Relaxed crystal structures

Sr2Mn2O5 (Pbam), relaxed in PBE:
{"group": "Pbam", "cell": {"a": 5.534, "b": 10.855, "c": 3.804}, "sites": [["Sr", "4g", 0.2161, 0.1353, 0], ["Mn", "4h", 0.239, 0.3794, 0.5], ["O", "2b", 0, 0, 0.5], ["O", "4g", 0.2122, 0.395, 0], ["O", "4h", 0.0266, 0.7304, 0.5]]}

MnV2O4 (Fd-3m), relaxed in PBE:
{"group": "Fd-3m", "origin": 2, "cell": {"a": 8.479}, "sites": [["Mn", "8a", 0.125, 0.125, 0.125], ["V", "16d", 0.5, 0.5, 0.5], ["O", "32e", 0.2613, 0.2613, 0.2613]]}

Sr2MnWO6 (P21/c), relaxed in PBE:
{"group": "P2_1/n", "cell": {"a": 5.697, "b": 5.725, "c": 8.045, "beta": 90.1}, "sites": [["Sr", "4e", 0.995, 0.0294, 0.2494], ["Mn", "2c", 0, 0.5, 0], ["W", "2b", 0.5, 0, 0], ["O", "4e", 0.0644, 0.4859, 0.2632], ["O", "4e", 0.702, 0.2696, 0.035], ["O", "4e", 0.2319, 0.2046, 0.9673]]}
